Relaxed crystal structures

SrTa2Ir2 (I4/mmm), relaxed in r2SCAN:
{"group": "I4/mmm", "cell": {"a": 4.467, "c": 10.672}, "sites": [["Sr", "2a", 0, 0, 0], ["Ta", "4d", 0, 0.5, 0.25], ["Ir", "4e", 0, 0, 0.3717]]}

Sr2IrAl (R3m), relaxed in r2SCAN:
{"group": "R3m", "cell": {"a": 4.279, "c": 25.109}, "sites": [["Sr", "3a", 0, 0, 0], ["Sr", "3a", 0, 0, 0.1717], ["Ir", "3a", 0, 0, 0.419], ["Al", "3a", 0, 0, 0.7525]]}

Sr2IrAl (Amm2), relaxed in r2SCAN:
{"group": "Amm2", "cell": {"a": 4.303, "b": 4.72, "c": 11.533}, "sites": [["Sr", "2a", 0, 0, 0.138], ["Sr", "2b", 0.5, 0, 0.8544], ["Ir", "2a", 0, 0, 0.4472], ["Al", "2b", 0.5, 0, 0.5438]]}

Sr (Fm-3m), no spin, relaxed in r2SCAN:
{"group": "Fm-3m", "cell": {"a": 6.1}, "sites": [["Sr", "4a", 0, 0, 0]]}
